Relaxed structures from a DFT study of these cases:
- an O vacancy near the interface of amorphous Al2O3 on amorphous InGaZnO4
- an O vacancy with added F near the interface of amorphous Al2O3 on amorphous InGaZnO4

They can include metastable forms and reference structures, such as a clean host or a free molecule. Learned potentials proposed many of the starting structures, and made any amorphous part.

A periodic cell (Al52FGa20In20O157Zn20, charge +1), relaxed in r2SCAN:
270
Lattice="11 0 0 0 11 0 0 0 25.6374" pbc="T T T"
O 7.601 9.491 0.243
Ga 8.305 3.755 0.325
O 0.299 9.931 0.251
In 2.583 3.963 0.5
O 5.717 7.18 0.643
Zn 6.963 0.265 0.697
Zn 3.574 0.546 0.703
Ga 5.708 5.304 1.09
O 8.986 5.333 1.085
In 3.599 7.519 1.093
O 1.416 7.729 1.146
In 9.437 9.101 1.082
O 5.891 3.247 1.189
In 10.968 6.153 1.177
O 3.854 5.392 1.335
O 3.112 2.218 1.64
O 9.082 2.667 1.631
O 3.363 9.813 1.602
Zn 10.982 2.907 1.654
O 0.417 0.986 1.766
Zn 1.486 9.648 1.855
O 0.941 4.479 2.176
O 5.831 0.29 2.349
O 9.657 7.54 2.549
O 8.812 10.597 2.51
Ga 5.812 2.116 2.576
O 6.416 5.571 2.876
Zn 8.463 5.805 2.944
Ga 10.386 0.314 3.12
O 4.337 7.708 3.098
Ga 2.869 2.028 3.432
Zn 8.853 2.865 3.534
O 0.408 9.725 3.499
In 4.308 9.888 3.49
O 1.064 6.717 3.709
O 7.158 2.074 3.849
O 4.615 2.693 3.888
Zn 5.004 4.705 3.98
Ga 1.343 4.872 3.966
Ga 10.745 7.976 3.991
O 2.934 0.366 4.164
In 7.424 10.921 4.196
O 1.645 3 4.344
O 9.346 4.552 4.256
Zn 2.89 7.123 4.255
In 6.072 7.338 4.31
O 10.091 1.454 4.532
O 6.05 9.407 4.487
O 3.212 5.192 4.557
O 7.959 6.926 5.04
Zn 1.617 10.192 5.015
O 2.971 8.835 5.122
Ga 5.756 2.412 5.494
O 6.184 4.229 5.534
Zn 0.114 2.911 5.626
O 8.782 10.064 5.579
O 10.694 8.118 5.794
O 0.835 4.869 5.879
O 6.669 0.922 6.014
In 8.268 5.002 5.958
O 5.087 6.806 6.126
In 2.792 4.021 6.338
O 4.151 2.308 6.543
In 9.78 0.523 6.615
Zn 0.292 6.489 6.724
In 8.707 8.236 6.671
O 0.841 10.729 6.712
In 3.891 8.268 6.916
Zn 2.756 0.891 7.028
O 1.498 2.497 7.135
O 9.719 2.623 7.051
O 4.186 10.372 7.301
Zn 5.631 5.363 7.373
O 9.415 6.258 7.387
O 1.774 7.602 7.584
In 6.373 10.821 7.726
O 7.416 4.431 7.8
O 7.023 8.804 7.842
Ga 0.795 9.201 7.791
O 3.969 4.485 8.015
O 8.441 0.404 8.304
In 8.065 2.561 8.501
Ga 4.374 2.691 8.491
O 10.11 8.909 8.507
O 6.047 1.881 8.628
In 0.246 3.072 8.723
O 3.299 1.164 9.049
Zn 8.508 5.534 9.014
O 4.174 8.276 9.025
O 1.911 9.744 9.245
Ga 3.827 10.174 9.185
O 5.915 6.056 9.301
O 10.906 1.15 9.476
O 9.471 3.863 9.625
Zn 2.245 7.574 9.557
In 6.269 8.099 9.65
Zn 1.613 0.53 9.945
O 5.597 10.411 9.893
O 1.673 3.873 10.004
Ga 9.965 7.9 10.079
In 9.329 0.127 10.271
O 8.306 7.034 10.262
O 4.535 3.368 10.368
Ga 4.682 5.235 10.355
O 0.483 6.945 10.417
Zn 6.002 1.451 10.555
O 7.961 1.697 10.627
O 3.16 6.335 10.77
Ga 2.876 2.97 11.16
O 9.686 9.357 11.258
O 2.214 1.322 11.599
In 9.215 3.015 11.619
In 1.201 5.287 11.573
O 3.273 9.294 11.589
O 5.801 8.396 11.858
Zn 7.498 6.265 12.006
Ga 4.156 7.422 11.981
Zn 4.965 10.281 12.004
O 5.363 5.851 12.082
O 5.181 1.175 12.232
O 0.044 3.53 12.3
O 10.109 0.955 12.457
O 8.087 4.519 12.466
O 2.804 4.142 12.564
Ga 0.911 1.264 12.84
Ga 2.08 9.101 12.976
Ga 9.654 8.98 13.066
O 8.18 7.825 13.214
O 0.396 8.279 13.379
Zn 4.391 4.677 13.456
O 3.111 7.578 13.493
O 0.498 5.582 13.57
Ga 6.513 8.408 13.706
Ga 5.963 1.775 13.755
O 1.53 10.684 13.78
O 7.792 2.016 13.912
O 5.87 3.608 14.025
O 5.949 10.139 13.964
Al 0.062 3.949 14.092
Al 7.683 3.97 14.108
O 0.729 2.244 14.369
In 9.571 1.196 14.622
Al 0.553 6.946 14.593
O 9.488 10.043 14.588
O 9.409 3.691 14.826
O 7.397 5.545 15.025
O 5.542 7.538 15.005
O 3.391 9.498 15.211
O 5.034 1.285 15.326
O 4.056 5.658 15.276
Al 3.636 7.52 15.279
Al 4.878 10.511 15.3
Al 1.888 10.426 15.525
O 10.104 7.192 15.561
O 1.926 6.808 15.653
O 3.019 3.345 15.786
Al 5.769 5.824 15.849
O 0.669 4.213 15.923
Al 2.432 5.04 16.017
Al 9.896 8.945 15.955
Al 1.391 2.464 16.096
Al 8.466 6.513 16.15
O 2.206 0.914 16.312
O 0.529 9.588 16.337
Al 4.557 2.727 16.393
O 8.224 8.36 16.354
O 10.485 1.824 16.537
Al 9.761 3.524 16.669
O 5.67 4.115 16.753
O 5.472 9.844 16.818
F 8.014 10.887 16.796
O 7.983 2.749 17.188
O 8.943 5.082 17.153
O 3.89 7.608 17.25
Al 7.101 9.37 17.171
O 6.803 6.316 17.334
Al 7.229 4.356 17.585
O 2.458 5.192 17.794
O 2.781 10.123 17.829
O 4.276 1.9 17.938
Al 4.215 9.195 17.904
Al 7.888 1.243 18.021
O 1.538 2.568 18.037
Al 1.015 9.574 18.102
Al 2.631 0.991 18.175
Al 2.701 6.836 18.33
O 10.313 3.496 18.484
O 1.345 7.914 18.545
O 10.2 9.138 18.62
O 6.477 0.514 18.736
Al 10.904 1.791 18.679
Al 1.153 4.288 18.671
O 0.876 0.212 18.827
O 6.952 8.715 18.763
O 9.328 0.878 18.916
O 0.113 5.722 18.927
Al 7.215 6.912 19.014
Al 9.429 5.022 19.21
O 8.939 6.826 19.247
O 7.505 4.629 19.322
Al 10.687 7.431 19.278
Al 5.065 1.507 19.522
O 4.626 9.286 19.671
Al 9.498 10.32 19.756
O 3.319 0.86 19.942
O 3.472 6.73 19.931
Al 6.39 10.003 19.982
O 6.005 6.43 20.231
O 1.917 4.228 20.342
O 0.492 1.929 20.457
O 5.982 2.784 20.467
O 8.018 10.279 20.648
Al 1.018 0.212 20.739
Al 6.213 4.638 20.733
Al 4.877 7.734 20.778
O 2.061 9.731 20.843
O 9.769 4.716 20.949
O 5.536 0.35 20.951
O 0.083 7.481 21.012
Al 3.747 10.415 21.007
Al 2.969 5.474 21.054
O 10.496 10.382 21.142
Al 1.336 3.004 21.503
O 6.262 8.77 21.5
O 4.42 4.604 21.612
Al 0.057 5.785 21.814
Al 1.648 8.172 21.781
Al 6.607 1.669 21.854
O 3.646 8.285 22.007
O 1.839 6.296 22.135
Al 7.627 9.627 22.245
O 8.274 2.349 22.265
O 7.202 4.884 22.277
Al 8.874 4.2 22.398
O 1.054 0.497 22.55
O 2.738 2.489 22.519
O 0.465 3.995 22.641
O 3.869 10.923 22.808
Al 4.183 3.42 22.923
Al 10.655 10.268 22.921
O 6.991 0.118 23.067
O 5.632 2.428 23.148
O 9.806 5.944 23.109
O 9.106 9.093 23.055
Al 2.506 0.897 23.346
O 0.799 8.867 23.295
O 5.052 6.465 23.539
Al 4.169 7.931 23.644
Al 6.599 5.774 23.701
Al 9.309 7.463 23.797
Al 5.354 10.844 23.787
Al 8.729 1.742 23.889
O 10.031 0.558 24.203
O 9.329 3.555 24.207
O 7.6 7.179 24.201
Al 0.112 3.965 24.339
O 5.387 9.133 24.274
O 4.084 3.521 24.693
O 2.855 8.048 24.776
O 2.166 0.568 24.999
Al 5.734 2.677 25.033
Al 1.073 8.402 25.033
O 6.703 4.615 25.084
O 7.525 1.968 25.196
O 1.016 5.178 25.215
Al 6.588 8.232 25.225
O 5.209 0.843 25.254
O 10.295 7.672 25.258
O 0.594 2.606 25.362
Al 0.463 0.771 25.534

A periodic cell (Al52FGa20In20O157Zn20, charge +1), relaxed in r2SCAN:
270
Lattice="11 0 0 0 11 0 0 0 25.6374" pbc="T T T"
O 7.577 9.477 0.223
O 0.275 9.909 0.245
Ga 8.297 3.749 0.316
In 2.57 3.941 0.499
Zn 6.953 0.25 0.688
Zn 3.551 0.527 0.677
O 5.7 7.179 0.662
Ga 5.69 5.294 1.084
O 8.964 5.326 1.099
In 3.571 7.502 1.09
O 1.384 7.711 1.145
In 9.409 9.078 1.061
O 5.853 3.223 1.179
In 10.944 6.136 1.175
O 3.836 5.375 1.326
O 3.083 2.19 1.638
O 9.077 2.658 1.615
Zn 10.98 2.887 1.642
O 3.335 9.803 1.598
O 0.402 0.963 1.746
Zn 1.457 9.632 1.852
O 0.923 4.465 2.185
O 5.818 0.273 2.353
O 8.78 10.597 2.464
Ga 5.786 2.106 2.572
O 9.627 7.538 2.551
O 6.385 5.55 2.876
Zn 8.438 5.806 2.956
Ga 10.354 0.299 3.086
O 4.282 7.687 3.102
Ga 2.834 2.011 3.432
Zn 8.83 2.873 3.512
O 0.381 9.721 3.504
In 4.264 9.868 3.49
O 1.022 6.707 3.729
O 7.142 2.076 3.834
O 4.583 2.675 3.888
Zn 4.971 4.684 3.975
Ga 1.321 4.862 3.976
Ga 10.71 7.979 3.995
In 7.362 10.901 4.132
O 2.9 0.35 4.162
O 9.329 4.544 4.267
Zn 2.845 7.116 4.269
In 6.018 7.308 4.305
O 1.627 2.994 4.362
O 10.085 1.458 4.491
O 6.007 9.374 4.476
O 3.188 5.185 4.57
O 7.914 6.894 5.022
Zn 1.585 10.193 5.033
O 2.933 8.826 5.138
Ga 5.715 2.402 5.491
O 6.152 4.216 5.539
O 8.746 10.034 5.482
Zn 0.101 2.928 5.643
O 10.642 8.117 5.805
O 0.824 4.874 5.901
O 6.583 0.873 5.953
In 8.242 4.981 5.966
O 5.061 6.809 6.149
In 2.776 4.015 6.363
In 9.736 0.528 6.481
O 4.132 2.3 6.573
In 8.64 8.225 6.614
Zn 0.256 6.495 6.734
O 0.785 10.726 6.723
In 3.848 8.266 6.932
O 9.705 2.612 7.032
Zn 2.731 0.896 7.085
O 1.479 2.486 7.159
O 4.132 10.368 7.337
Zn 5.616 5.36 7.387
O 9.374 6.284 7.4
O 1.715 7.628 7.612
In 6.31 10.812 7.686
O 7.402 4.415 7.807
O 7.018 8.81 7.84
Ga 0.759 9.234 7.845
O 3.96 4.48 8.03
O 8.403 0.397 8.148
In 8.069 2.538 8.506
Ga 4.379 2.686 8.523
O 6.051 1.856 8.636
O 10.078 9.013 8.633
In 0.227 3.038 8.757
Zn 8.515 5.498 9.031
O 4.158 8.27 9.035
O 3.293 1.159 9.106
Ga 3.812 10.164 9.243
O 5.904 6.054 9.315
O 1.891 9.75 9.289
O 10.879 1.149 9.589
O 9.437 3.806 9.642
Zn 2.237 7.566 9.573
In 6.267 8.092 9.65
O 5.616 10.375 9.891
Zn 1.593 0.52 10.028
O 1.677 3.847 10.005
In 9.315 10.903 9.988
Ga 9.963 7.872 10.149
O 8.302 7.014 10.271
O 4.545 3.367 10.374
Ga 4.676 5.229 10.379
O 0.48 6.912 10.401
Zn 6.074 1.367 10.555
O 8.04 1.511 10.59
O 3.174 6.361 10.801
Ga 2.883 2.942 11.159
O 9.694 9.348 11.309
In 1.204 5.273 11.575
O 3.334 9.324 11.584
O 2.194 1.324 11.658
In 9.23 2.838 11.669
O 5.861 8.393 11.904
Zn 7.527 6.202 11.998
Ga 4.205 7.43 11.994
O 5.386 5.852 12.098
Zn 5.027 10.278 12.06
O 5.229 1.18 12.235
O 10.961 3.664 12.292
O 8.055 4.425 12.413
O 2.843 4.155 12.523
O 10.154 1.007 12.712
Ga 0.964 1.257 12.987
Ga 2.171 9.152 13.004
Ga 9.73 8.959 13.118
O 8.257 7.753 13.24
O 0.504 8.288 13.332
Zn 4.395 4.667 13.45
O 3.25 7.662 13.549
O 0.674 5.607 13.635
Ga 6.629 8.428 13.726
Ga 5.982 1.798 13.765
O 7.809 2.048 13.914
O 1.63 10.699 13.856
O 6.021 10.137 13.975
O 5.87 3.629 14.08
Al 0.092 3.998 14.082
Al 7.718 3.956 14.087
O 0.954 2.441 14.345
Al 0.669 7.016 14.598
O 9.526 9.941 14.65
In 9.461 1.074 14.759
O 9.441 3.796 14.828
O 7.42 5.55 15.002
O 5.727 7.656 15.237
O 5.091 1.284 15.347
O 4.129 5.739 15.263
Al 3.698 7.589 15.347
O 3.495 9.531 15.262
Al 5.021 10.505 15.374
O 10.225 7.228 15.568
Al 1.99 10.452 15.605
O 2.009 6.882 15.701
O 3.076 3.429 15.805
Al 5.81 5.719 15.848
O 0.683 4.281 16.014
Al 2.462 5.099 16.035
Al 8.645 6.471 15.981
Al 1.432 2.533 16.086
Al 9.876 8.958 16.137
O 2.258 0.992 16.312
O 0.583 9.611 16.327
F 8.146 0.182 16.425
Al 4.587 2.732 16.379
O 8.223 8.219 16.352
O 10.548 1.875 16.476
Al 9.806 3.567 16.65
O 5.724 4.1 16.761
Al 6.575 8.275 16.948
O 5.551 9.765 16.872
O 8.9 5.128 17.148
O 8.039 2.762 17.191
O 3.939 7.668 17.301
O 6.623 6.419 17.36
Al 7.268 4.295 17.605
Al 7.899 1.15 17.844
O 2.506 5.235 17.812
O 2.782 10.185 17.782
O 4.301 1.944 17.927
Al 4.216 9.28 17.937
O 1.546 2.598 18.048
Al 1.041 9.6 18.073
Al 2.65 1.061 18.17
Al 2.729 6.876 18.354
O 10.307 3.518 18.472
O 10.178 9.116 18.451
Al 1.165 4.32 18.634
O 1.374 7.959 18.568
O 6.495 0.531 18.673
Al 10.891 1.804 18.658
O 6.772 8.515 18.729
O 0.871 0.217 18.817
O 9.329 0.846 18.813
O 0.113 5.752 18.853
Al 7.203 6.785 19.134
Al 9.453 5.051 19.205
O 7.474 4.736 19.307
O 8.946 6.84 19.304
Al 10.695 7.441 19.25
Al 5.125 1.52 19.48
Al 9.492 10.294 19.645
O 4.577 9.33 19.69
Al 6.399 9.968 19.827
O 3.347 0.909 19.91
O 3.465 6.739 19.955
O 1.877 4.256 20.336
O 5.96 6.386 20.347
O 0.463 1.924 20.443
O 6.002 2.805 20.455
O 8.017 10.169 20.527
Al 0.988 0.203 20.717
Al 6.158 4.623 20.793
Al 4.862 7.755 20.787
O 2.085 9.764 20.847
O 5.575 0.355 20.894
O 9.775 4.715 20.931
O 0.113 7.483 20.979
Al 3.769 10.486 20.97
Al 2.952 5.478 21.071
O 10.474 10.338 21.063
Al 1.303 3.01 21.481
O 6.225 8.77 21.487
O 4.38 4.572 21.636
Al 6.606 1.662 21.831
Al 0.053 5.794 21.81
Al 1.669 8.178 21.775
O 3.615 8.237 22.027
O 1.819 6.284 22.158
Al 7.609 9.617 22.159
O 8.275 2.341 22.253
O 7.197 4.856 22.3
Al 8.884 4.197 22.391
O 1.003 0.475 22.527
O 2.692 2.466 22.506
O 0.428 3.98 22.637
O 3.871 10.94 22.774
Al 4.147 3.374 22.925
Al 10.619 10.238 22.869
O 6.993 0.103 23.021
O 9.078 9.079 23.002
O 5.616 2.405 23.132
O 9.782 5.947 23.081
Al 2.468 0.861 23.315
O 0.776 8.857 23.277
O 5.032 6.435 23.594
Al 6.587 5.756 23.713
Al 4.145 7.901 23.655
Al 9.28 7.462 23.774
Al 5.355 10.826 23.758
Al 8.712 1.724 23.877
O 10.007 0.531 24.185
O 9.316 3.546 24.21
O 7.582 7.165 24.202
Al 0.102 3.935 24.337
O 5.357 9.12 24.266
O 4.061 3.477 24.692
O 2.826 8.034 24.781
O 2.144 0.529 24.971
Al 5.718 2.647 25.027
Al 1.044 8.389 25.021
O 6.694 4.603 25.099
O 5.201 0.813 25.239
O 7.508 1.952 25.185
O 0.995 5.15 25.22
O 10.27 7.657 25.237
Al 6.558 8.218 25.213
O 0.586 2.575 25.349
Al 0.441 0.74 25.51

A periodic cell (Al52FGa20In20O157Zn20, net moment 1 μB), relaxed in r2SCAN:
270
Lattice="11 0 0 0 11 0 0 0 25.6374" pbc="T T T"
O 7.573 9.482 0.203
O 0.271 9.911 0.223
Ga 8.28 3.759 0.317
In 2.556 3.947 0.502
O 5.678 7.176 0.617
Zn 6.964 0.255 0.706
Zn 3.543 0.539 0.688
Ga 5.678 5.297 1.071
O 8.948 5.342 1.074
In 3.559 7.515 1.087
O 1.377 7.718 1.122
In 9.406 9.085 1.054
O 5.844 3.229 1.163
In 10.938 6.14 1.173
O 3.825 5.387 1.303
O 3.074 2.2 1.642
O 9.072 2.671 1.601
O 3.328 9.81 1.593
O 0.388 0.962 1.733
Zn 10.978 2.888 1.651
Zn 1.449 9.638 1.844
O 0.928 4.473 2.166
O 5.808 0.292 2.341
O 8.77 10.614 2.435
O 9.638 7.543 2.528
Ga 5.78 2.123 2.568
O 6.384 5.559 2.845
Zn 8.433 5.82 2.948
Ga 10.347 0.299 3.087
O 4.284 7.701 3.087
Ga 2.834 2.03 3.445
Zn 8.848 2.884 3.514
O 0.383 9.728 3.493
In 4.252 9.883 3.498
O 1.044 6.72 3.694
O 7.146 2.103 3.813
O 4.584 2.696 3.885
Zn 4.983 4.707 3.972
Ga 1.322 4.879 3.973
Ga 10.721 7.977 3.979
In 7.364 10.928 4.13
O 2.89 0.368 4.176
O 9.367 4.566 4.235
O 1.601 3.014 4.335
Zn 2.863 7.125 4.286
In 6.025 7.329 4.293
O 10.086 1.473 4.475
O 6.012 9.396 4.459
O 3.197 5.194 4.563
O 7.93 6.902 4.983
O 2.945 8.84 5.139
Zn 1.574 10.186 5.05
Ga 5.735 2.444 5.488
O 6.182 4.255 5.516
O 8.76 10.066 5.463
Zn 0.133 2.954 5.654
O 10.655 8.137 5.78
O 6.599 0.912 5.942
O 0.852 4.926 5.909
In 8.299 4.998 5.954
O 5.052 6.835 6.127
In 2.804 4.097 6.404
In 9.76 0.551 6.481
O 4.16 2.374 6.579
In 8.646 8.246 6.575
O 0.816 10.762 6.748
Zn 0.284 6.552 6.759
In 3.871 8.303 6.948
O 9.735 2.65 7.019
Zn 2.766 0.948 7.055
O 1.519 2.543 7.159
Zn 5.669 5.403 7.35
O 4.166 10.412 7.315
O 9.389 6.33 7.39
O 1.734 7.694 7.645
In 6.36 10.848 7.678
O 7.431 4.439 7.786
O 7.038 8.843 7.815
Ga 0.802 9.309 7.922
O 4.02 4.539 8.07
O 8.444 0.433 8.16
In 8.1 2.572 8.498
Ga 4.419 2.724 8.537
O 6.08 1.883 8.64
O 10.129 9.083 8.711
In 0.262 3.101 8.754
Zn 8.505 5.566 9.017
O 3.322 1.205 9.084
O 4.196 8.337 9.061
Ga 3.864 10.241 9.214
O 5.977 6.126 9.258
O 1.958 9.807 9.354
O 10.91 1.228 9.633
O 9.462 3.873 9.618
Zn 2.266 7.629 9.61
In 6.319 8.163 9.664
O 5.645 10.418 9.908
Zn 1.634 0.591 10.044
O 1.704 3.923 10.011
In 9.36 10.943 10.026
Ga 10 7.93 10.216
Ga 4.716 5.286 10.278
O 8.337 7.071 10.288
O 4.576 3.415 10.39
O 0.523 6.975 10.461
Zn 6.113 1.355 10.56
O 8.066 1.566 10.589
O 3.225 6.382 10.758
Ga 2.904 3.028 11.165
O 9.733 9.392 11.387
In 9.294 2.909 11.599
In 1.248 5.348 11.617
O 2.267 1.391 11.665
O 3.384 9.307 11.8
O 5.461 5.903 12.009
Zn 7.56 6.244 11.986
Ga 4.235 7.472 11.978
O 5.904 8.463 11.995
Zn 5.043 10.305 12.179
O 5.256 1.196 12.259
O 0.031 3.673 12.28
O 8.155 4.483 12.418
O 10.182 1.055 12.645
O 2.837 4.198 12.57
Ga 1.008 1.268 12.957
Ga 9.777 8.992 13.191
O 8.325 7.75 13.303
Ga 2.303 9.102 13.298
Zn 4.406 4.835 13.381
O 3.244 7.34 13.506
O 0.529 8.318 13.496
Ga 5.969 1.97 13.713
O 0.598 5.625 13.674
Ga 6.687 8.428 13.774
O 7.805 2.102 13.938
O 1.565 10.757 13.875
O 5.903 3.781 14.012
Al 0.096 3.995 14.062
Al 7.777 3.999 14.068
O 6.286 10.185 14.092
O 0.895 2.418 14.366
In 9.551 1.16 14.662
Al 0.647 6.997 14.684
O 9.472 10.014 14.724
O 9.47 3.772 14.843
O 7.476 5.54 15.036
O 3.155 9.234 15.104
O 5.734 7.586 15.234
O 4.128 5.67 15.321
Al 3.653 7.492 15.312
O 5.295 1.431 15.415
Al 1.964 10.431 15.605
O 10.218 7.235 15.679
Al 6.009 10.864 15.651
O 3.065 3.375 15.821
Al 5.827 5.662 15.8
O 1.988 6.771 15.768
Al 8.635 6.488 16.046
Al 1.425 2.495 16.092
O 0.678 4.235 16.078
Al 2.468 5.038 16.071
Al 9.859 8.967 16.169
F 7.667 0.266 16.342
O 2.258 0.969 16.321
Al 4.581 2.751 16.438
O 8.175 8.25 16.372
O 0.527 9.643 16.363
O 10.516 1.84 16.503
Al 9.837 3.568 16.661
O 5.73 4.086 16.775
O 5.516 9.714 16.832
Al 6.501 8.175 16.939
O 8.032 2.769 17.223
O 8.925 5.114 17.178
O 3.971 7.628 17.307
O 6.663 6.354 17.359
Al 7.272 4.319 17.607
O 2.756 10.153 17.747
Al 7.841 1.196 17.901
O 2.531 5.177 17.851
Al 4.186 9.261 17.893
O 4.279 1.929 17.958
O 1.532 2.557 18.059
Al 1.027 9.568 18.073
Al 2.632 1.026 18.163
Al 2.733 6.842 18.335
O 10.297 3.481 18.492
O 10.164 9.072 18.468
Al 10.876 1.764 18.631
Al 1.158 4.282 18.637
O 1.371 7.924 18.554
O 6.442 0.505 18.662
O 9.301 0.768 18.738
O 6.731 8.469 18.718
O 0.85 0.184 18.82
O 0.111 5.718 18.857
Al 9.45 5.021 19.209
Al 7.2 6.758 19.151
Al 10.696 7.406 19.244
O 7.47 4.712 19.323
O 8.941 6.815 19.31
Al 5.078 1.488 19.512
Al 9.471 10.248 19.641
O 4.546 9.308 19.66
Al 6.36 9.921 19.826
O 3.312 0.862 19.917
O 3.448 6.716 19.956
O 1.858 4.224 20.343
O 5.94 6.355 20.34
O 0.426 1.899 20.436
O 5.993 2.77 20.453
O 7.986 10.151 20.506
Al 0.966 0.184 20.711
Al 6.143 4.594 20.791
Al 4.84 7.724 20.768
O 2.042 9.731 20.829
O 5.551 0.321 20.893
O 9.766 4.692 20.935
O 0.099 7.457 20.974
Al 3.734 10.424 20.978
Al 2.936 5.449 21.064
O 10.441 10.338 21.063
Al 1.273 2.981 21.48
O 6.211 8.743 21.455
O 4.365 4.536 21.618
Al 6.593 1.633 21.838
Al 0.045 5.772 21.813
Al 1.646 8.159 21.768
O 3.606 8.266 22.004
Al 7.584 9.6 22.149
O 8.258 2.325 22.249
O 1.817 6.273 22.152
O 7.181 4.842 22.291
Al 8.865 4.188 22.392
O 0.993 0.457 22.517
O 2.674 2.447 22.496
O 0.424 3.972 22.637
O 3.85 10.922 22.772
Al 4.127 3.354 22.921
Al 10.599 10.232 22.869
O 6.968 0.084 23.004
O 9.058 9.069 22.986
O 5.596 2.384 23.124
O 9.767 5.939 23.073
Al 2.454 0.85 23.313
O 0.757 8.846 23.263
O 5.014 6.434 23.522
Al 4.136 7.904 23.635
Al 6.564 5.755 23.696
Al 9.267 7.455 23.768
Al 5.335 10.825 23.76
Al 8.71 1.732 23.88
O 9.996 0.529 24.172
O 9.304 3.545 24.195
O 7.562 7.165 24.177
O 5.354 9.114 24.241
Al 0.09 3.935 24.337
O 4.045 3.473 24.682
O 2.819 8.037 24.758
O 2.137 0.537 24.969
Al 5.704 2.642 25.023
Al 1.035 8.388 25.01
O 6.675 4.603 25.076
O 5.188 0.812 25.235
O 7.497 1.95 25.174
O 0.983 5.157 25.204
O 10.259 7.66 25.221
Al 6.555 8.224 25.2
O 0.569 2.574 25.341
Al 0.433 0.743 25.511
